Relaxed surfaces of Nb3GaSi5 (C2)

Miller indices refer to the conventional cell with roughly a = 4.8 Å, b = 8.4 Å, c = 6.6 Å, beta = 89.8°. A slab's termination, or an adsorbate's site, needn't be the most stable one. Unless it was free, the lattice is the bulk crystal's, which may come from another functional.

A (001) slab (2 Ga, 6 Nb and 10 Si atoms), relaxed in r2SCAN with the first 6 atoms held:
18
Lattice="4.8203 0 0 2.4101 4.1813 0 0 0 25.8678" pbc="T T F"
Si 1.153 0.693 11.839
Nb 3.639 2.125 11.771
Si 6.076 3.572 11.81
Nb 2.392 0.007 14.029
Si 4.803 1.379 14.029
Ga 2.392 2.829 14.029
Ga 2.434 2.813 7.31
Si 4.728 1.409 7.441
Nb 4.788 4.177 7.47
Si 3.627 0.67 9.593
Nb 5.968 2.128 9.639
Si 3.528 3.59 9.619
Si 3.649 0.718 16.207
Si 3.506 3.57 16.234
Nb 5.952 2.142 16.32
Nb 3.652 2.138 18.335
Si 1.228 0.608 18.456
Si 5.972 3.682 18.47

A (201) slab (5 Ga, 15 Nb and 25 Si atoms), relaxed in r2SCAN:
45
Lattice="8.2027 0 0 3.9399 7.1946 0 0 0 24.6971" pbc="T T F"
Si 11.083 5.692 7.46
Nb 5.739 0.922 7.612
Si 4.438 3.25 7.639
Ga 6.059 5.394 7.693
Nb 0.592 0.439 7.848
Si 7.557 2.726 7.931
Si 3.151 1.135 8.196
Nb 10.071 3.47 8.223
Si 8.669 5.862 8.174
Si 5.703 2.577 9.688
Si 7.175 0.065 9.804
Nb 4.28 4.911 9.771
Nb 7.502 4.448 10.001
Si 6.028 6.863 10.04
Ga 8.921 1.969 10.102
Nb 4.658 0.296 10.401
Si 3.217 2.607 10.371
Si 9.978 5.09 10.497
Si 4.277 6.575 11.945
Nb 7.095 1.723 12.036
Si 5.76 4.116 12.017
Nb 2.113 1.243 12.349
Si 8.874 3.675 12.349
Ga 7.493 6.007 12.349
Nb 3.238 4.298 12.661
Si 9.984 6.619 12.68
Si 4.599 1.905 12.753
Si 7.103 3.387 14.201
Si 8.589 0.93 14.326
Nb 5.661 5.751 14.296
Ga 2.146 2.815 14.595
Si 3.506 0.509 14.657
Nb 8.856 5.25 14.696
Nb 6.058 1.104 14.926
Si 4.655 3.431 14.893
Si 11.361 5.929 15.01
Si 1.708 0.28 16.501
Nb 8.48 2.527 16.474
Si 7.055 4.905 16.523
Nb 3.549 2.191 16.849
Si 10.339 4.375 16.766
Ga 8.72 6.97 17.004
Si 7.438 0.168 17.059
Nb 4.593 5.103 17.085
Si 6.045 2.707 17.237

A (20-1) slab (5 Ga, 15 Nb and 25 Si atoms), relaxed in r2SCAN:
45
Lattice="8.2131 0 0 -3.9556 7.1977 0 0 0 24.7019" pbc="T T F"
Si 4.635 2.895 7.494
Nb 3.229 0.52 7.581
Si -2.236 5.476 7.638
Ga 0.674 1.213 7.727
Nb 2.146 3.495 7.847
Si 3.458 5.794 7.867
Si 5.639 0.705 8.234
Si 0.244 5.369 8.189
Nb -1.165 3.11 8.297
Si -2.194 6.901 9.668
Si 3.2 2.193 9.776
Nb 4.674 4.5 9.769
Nb 7.465 0.426 9.993
Ga 2.086 5.161 10.039
Si 0.738 2.836 10.084
Si -1.015 4.693 10.4
Si 5.642 2.234 10.539
Nb 0.273 7.098 10.478
Si 3.19 3.698 11.946
Nb 1.822 1.334 11.97
Si 4.582 6.211 11.985
Ga -0.745 1.993 12.351
Nb 0.695 4.427 12.351
Si 2.129 6.851 12.351
Si 4.342 1.495 12.717
Nb 5.655 3.925 12.731
Si -1.145 6.262 12.756
Si 0.346 0.508 14.163
Nb 3.239 5.343 14.224
Si 1.752 3.057 14.302
Si -0.72 3.698 14.618
Nb 6.097 1.235 14.709
Ga 0.669 5.999 14.663
Nb 2.798 0.751 14.932
Si -2.469 5.546 14.926
Si 4.255 3.086 15.034
Nb 0.437 2.163 16.405
Si 1.737 4.485 16.513
Si 3.265 6.968 16.468
Si 4.518 0.309 16.835
Nb -0.82 5.249 16.855
Ga 6.102 2.861 16.975
Si 3.027 2.363 17.064
Nb 4.264 4.766 17.121
Si -2.545 7.141 17.208

A (110) slab (3 Ga, 9 Nb and 15 Si atoms), relaxed in r2SCAN with the first 9 atoms held:
27
Lattice="4.8262 0 0 0.0088 6.6391 0 0 0 26.5973" pbc="T T F"
Nb 0.023 4.371 11.566
Si 1.323 2.208 12.204
Si 3.622 6.628 12.207
Si 2.443 4.436 12.873
Nb 3.679 2.244 13.592
Nb 1.23 6.625 13.61
Si 0.06 4.404 14.4
Si 1.196 2.173 15.031
Ga 3.675 6.621 15.019
Nb 2.425 4.417 7.653
Si 3.612 2.302 8.106
Si 1.266 6.569 8.157
Si 0.014 4.432 8.729
Nb 3.637 0 9.373
Nb 1.244 2.264 9.415
Si 2.468 4.413 10.293
Si 3.595 2.18 10.849
Ga 1.264 6.633 10.842
Nb 2.449 4.35 15.726
Si 1.207 6.617 16.325
Si 3.771 2.188 16.353
Si 0.035 4.403 17.023
Nb 1.308 2.173 17.747
Nb 3.611 0.003 17.79
Si 2.598 4.327 18.465
Si 3.805 2.323 18.916
Ga 1.079 6.219 18.97

A (131) slab (5 Ga, 15 Nb and 25 Si atoms), relaxed in r2SCAN with the first 14 atoms held:
45
Lattice="8.194 0 0 -3.9562 7.1974 0 0 0 24.7269" pbc="T T F"
Si -1.051 4.681 10.53
Nb 0.314 7.113 10.488
Si 1.413 3.218 11.928
Nb 2.825 5.604 11.946
Ga 0 0.786 11.974
Nb 3.924 2.474 12.314
Si 5.326 4.978 12.342
Si 2.464 0.045 12.358
Si 0.324 5.433 12.666
Si 5.73 0.663 12.799
Nb -1.099 3.094 12.756
Nb 1.413 1.585 14.215
Ga 2.825 3.965 14.243
Si 4.238 6.397 14.197
Ga 6.946 1.424 7.433
Si -0.019 4.041 7.456
Nb 1.39 6.4 7.486
Nb 2.498 3.383 7.847
Si 1.27 1.07 7.854
Si 3.795 5.659 7.899
Si 4.372 1.545 8.221
Si -0.999 6.247 8.214
Nb 5.703 3.887 8.282
Si 6.771 0.038 9.662
Nb -0.015 2.429 9.696
Ga 1.383 4.8 9.738
Si 2.515 1.821 10.025
Nb -2.842 6.477 9.957
Si 3.857 4.053 10.088
Si 5.663 2.252 10.359
Si 5.278 3.214 14.613
Nb -1.466 5.696 14.645
Si 3.924 0.979 14.656
Si 7.104 1.393 14.914
Si 0.34 3.857 15.028
Nb 1.738 6.264 14.965
Si 2.811 2.446 16.444
Nb 4.171 4.744 16.468
Ga -2.533 7.169 16.603
Nb 5.388 1.702 16.807
Si -1.54 4.011 16.76
Si 0.065 6.651 16.867
Si 1.577 4.61 17.067
Nb 0.261 2.279 17.151
Si 3.153 7.004 17.263

A (11-1) slab (6 Ga, 18 Nb and 30 Si atoms), relaxed in r2SCAN with the first 22 atoms held:
54
Lattice="8.2131 0 0 2.8325 9.2274 0 0 0 25.396" pbc="T T F"
Si 3.18 2.833 10.943
Si 8.927 3.58 10.921
Si 4.596 7.447 10.943
Si 10.344 8.193 10.921
Si 5.641 3.266 11.596
Si 7.057 7.88 11.596
Si 1.768 0.603 12.099
Nb 7.497 1.473 12.108
Si 3.184 5.217 12.099
Nb 8.913 6.086 12.108
Nb 4.225 1.209 12.71
Nb 5.641 5.823 12.71
Nb 1.816 3.173 13.294
Ga 7.477 3.97 13.299
Nb 3.232 7.787 13.294
Ga 8.893 8.584 13.299
Si 4.319 3.697 13.851
Si 5.735 8.311 13.851
Si 8.552 1.175 14.475
Si 6.086 1.922 14.453
Si 9.968 5.789 14.475
Si 7.503 6.535 14.453
Si 1.265 0.776 7.608
Si 2.681 5.39 7.608
Si 7.053 0.326 8.165
Si 8.469 4.94 8.165
Nb 2.129 3.029 8.587
Nb 3.545 7.643 8.587
Si 4.645 2.378 8.715
Si 6.062 6.992 8.715
Nb 7.127 2.857 9.199
Nb 8.544 7.471 9.199
Nb 3.228 0.256 9.768
Nb 4.644 4.87 9.768
Ga 0.676 0.998 9.908
Ga 2.093 5.611 9.908
Si 5.722 0.732 10.277
Si 7.138 5.346 10.277
Si 2.821 1.571 15.16
Si 4.238 6.184 15.16
Si 8.551 3.512 15.476
Si 9.967 8.126 15.476
Nb 6.119 4.439 15.704
Nb 7.535 9.052 15.704
Nb 2.706 4.193 16.239
Nb 4.122 8.806 16.239
Nb 7.174 1.463 16.742
Nb 8.59 6.077 16.742
Ga 4.627 2.389 16.851
Ga 6.043 7.002 16.851
Si 1.592 2.012 17.296
Si 3.008 6.626 17.296
Si 8.089 3.752 17.78
Si 9.506 8.365 17.78

A (13-1) slab (5 Ga, 15 Nb and 25 Si atoms), relaxed in r2SCAN with the first 11 atoms held:
45
Lattice="8.2027 0 0 -3.9624 7.196 0 0 0 24.6518" pbc="T T F"
Ga 0.716 3.635 10.461
Si 3.19 2.19 11.924
Nb 4.656 4.503 11.968
Si -2.146 6.914 12.037
Nb 5.69 1.538 12.343
Si 0.328 6.229 12.324
Si -1.032 3.955 12.36
Nb 0.706 2.009 12.7
Si 2.109 4.402 12.682
Ga 3.551 6.816 12.728
Si -2.178 5.371 14.191
Si 1.737 2.95 7.499
Nb 3.234 5.277 7.589
Si 0.449 0.402 7.653
Si 2.995 0.105 7.817
Nb 4.228 2.458 7.886
Si -2.522 4.664 7.916
Ga 6.042 0.472 8.024
Nb -0.717 2.806 8.179
Si 0.748 5.193 8.19
Si 4.607 6.192 9.695
Nb 1.795 1.319 9.77
Si 3.193 3.717 9.825
Si 4.333 0.799 10.04
Nb -1.076 5.55 10.006
Si 5.68 3.039 10.06
Si 7.436 1.224 10.37
Nb 2.113 6.038 10.408
Nb 3.247 0.506 14.228
Si 4.662 2.881 14.319
Si -1.084 2.19 14.591
Nb 0.298 4.732 14.683
Si 1.809 7.149 14.664
Si 0.711 0.352 14.935
Nb 3.553 5.184 14.932
Ga 2.14 2.809 14.975
Nb 6.032 3.678 16.426
Si 4.635 1.409 16.459
Si -0.791 6.133 16.525
Nb 7.191 0.714 16.809
Si 0.307 2.981 16.792
Si 1.85 5.646 16.84
Si 3.412 3.573 17.069
Nb 2.107 1.17 17.163
Ga 4.909 5.916 17.444

A (111) slab (3 Ga, 9 Nb and 15 Si atoms), relaxed in r2SCAN with the first 9 atoms held:
27
Lattice="4.8262 0 0 -2.3984 7.8352 0 0 0 24.7743" pbc="T T F"
Si -1.084 6.677 10.929
Ga -1.16 4.077 10.958
Si 0.052 1.871 11.616
Si 1.206 4.801 12.114
Nb 1.272 7.448 12.084
Nb 2.433 2.55 12.775
Si 1.187 0.319 13.34
Nb -1.186 5.546 13.302
Si 0.027 3.302 13.846
Ga 0.715 2.469 6.987
Si 1.153 5.031 7.485
Si 0.073 7.403 8.201
Nb -1.247 5.18 8.557
Si 3.626 2.594 8.797
Nb 0.04 0.353 9.208
Nb 1.249 3.309 9.802
Si 1.239 5.913 9.822
Si 2.426 1.077 10.309
Si 3.752 1.062 14.438
Ga 1.266 6.321 14.501
Si 2.441 4.069 15.184
Nb 1.262 1.803 15.606
Si -1.187 7.067 15.779
Nb 0.01 4.78 16.22
Si 3.706 2.545 16.734
Nb 3.599 0.017 16.757
Si 2.39 5.515 17.167

A (100) slab (10 Ga, 30 Nb and 50 Si atoms), relaxed in r2SCAN:
90
Lattice="8.3626 0 0 0 13.2782 0 0 0 26.8307" pbc="T T F"
Nb 4.168 0.016 7.481
Ga 1.601 12.946 7.481
Si 6.634 0.254 7.725
Si 0.696 4.377 8.587
Si 7.57 8.866 8.607
Nb 2.106 2.2 8.722
Si 4.797 2.215 8.651
Si 7.712 2.302 8.707
Nb 6.285 4.335 8.686
Si 3.595 4.396 8.737
Nb 2.037 8.888 8.733
Si 4.701 8.954 8.698
Si 0.587 10.931 8.708
Si 3.517 11.112 8.667
Nb 6.221 11.056 8.705
Ga 5.532 6.693 9.581
Nb 8.358 6.648 9.712
Nb 8.347 13.276 9.723
Si 2.739 6.598 9.781
Ga 5.466 0.006 9.912
Si 2.85 13.275 9.863
Si 4.835 4.43 10.93
Si 3.456 8.842 10.945
Si 3.522 2.2 10.962
Nb 2.082 4.366 10.977
Si 7.713 4.451 11.015
Si 0.581 8.876 11.039
Nb 6.217 8.904 11.025
Nb 2.049 11.029 11.019
Si 4.767 11.054 10.966
Si 0.633 2.215 11.096
Nb 6.269 2.271 11.09
Si 7.648 11.101 11.074
Si 6.995 6.64 12.131
Ga 1.333 6.664 12.138
Nb 4.185 6.659 12.133
Ga 1.339 0.008 12.246
Nb 4.167 0.02 12.267
Si 6.987 0.016 12.27
Si 0.639 4.436 13.337
Si 7.652 8.839 13.348
Si 7.69 2.198 13.403
Nb 6.262 4.4 13.361
Si 3.509 4.473 13.427
Nb 2.048 8.917 13.425
Nb 6.23 11.033 13.405
Si 0.6 11.077 13.379
Si 4.82 2.235 13.494
Nb 2.081 2.271 13.47
Si 4.782 8.872 13.452
Si 3.47 11.111 13.482
Si 2.806 6.655 14.56
Ga 5.52 6.664 14.584
Nb 8.348 6.652 14.563
Nb 0.004 0.012 14.697
Si 2.813 0.031 14.7
Ga 5.515 0.008 14.692
Nb 2.087 4.4 15.741
Si 4.814 4.456 15.735
Si 3.532 2.22 15.816
Si 3.467 8.848 15.757
Nb 6.231 8.92 15.812
Nb 2.036 11.046 15.806
Si 4.762 11.073 15.792
Si 0.654 2.241 15.901
Nb 6.263 2.305 15.853
Si 7.703 4.471 15.869
Si 0.586 8.896 15.865
Si 7.638 11.107 15.885
Ga 1.285 6.665 16.919
Si 6.92 0.073 17.049
Si 7.031 6.674 16.968
Nb 4.177 0.024 17.119
Nb 4.166 6.673 17.107
Ga 1.351 13.256 17.25
Nb 2.104 2.336 18.144
Si 7.776 2.275 18.094
Si 3.53 4.369 18.123
Nb 6.287 4.471 18.109
Nb 2.04 8.893 18.125
Si 4.769 9.019 18.123
Si 0.52 10.995 18.133
Nb 6.218 11.061 18.098
Si 4.878 2.294 18.244
Si 0.616 4.456 18.179
Si 7.698 8.837 18.163
Si 3.389 11.083 18.224
Si 2.453 6.417 19.105
Ga 5.782 7.003 19.349
Nb 8.349 6.655 19.35

A (130) slab (5 Ga, 15 Nb and 25 Si atoms), relaxed in r2SCAN with the first 18 atoms held:
45
Lattice="6.6391 0 0 -0.0193 8.3524 0 0 0 25.7075" pbc="T T F"
Nb 2.242 8.308 11.045
Si 2.187 2.825 11.05
Si 2.209 5.474 11.078
Si -0.006 3.489 12.227
Si 4.439 4.841 12.216
Nb -0.013 6.263 12.246
Ga 0 0.677 12.276
Nb 4.378 2.104 12.288
Si 4.404 7.668 12.347
Si 2.216 1.294 13.491
Nb 2.249 4.128 13.458
Si 2.174 6.997 13.463
Si 4.446 0.661 14.629
Si 6.62 7.662 14.64
Nb 6.633 2.083 14.659
Ga 6.626 4.85 14.689
Nb 4.365 6.277 14.701
Si 4.41 3.489 14.76
Ga 0.087 0.659 7.44
Si 6.589 3.527 7.501
Si 4.47 4.903 7.524
Nb 6.574 6.264 7.502
Nb 4.427 2.137 7.614
Si 4.448 7.756 7.624
Nb 2.261 4.13 8.64
Si 2.212 6.931 8.583
Si 2.225 1.384 8.708
Si 4.456 0.67 9.82
Nb 6.618 2.086 9.837
Si 0 7.671 9.79
Ga -0.001 4.856 9.88
Nb 4.382 6.296 9.903
Si 4.416 3.515 9.956
Si 2.173 2.834 15.872
Si 2.205 5.422 15.869
Nb 2.241 8.299 15.954
Nb 4.365 2.077 16.967
Si 6.624 3.53 17.027
Si 4.441 4.767 17.021
Nb 0.048 6.246 17.046
Si 4.487 7.638 17.132
Ga 0.003 0.757 17.241
Si 2.443 6.631 18.102
Si 2.186 1.605 18.183
Nb 2.209 4.131 18.177
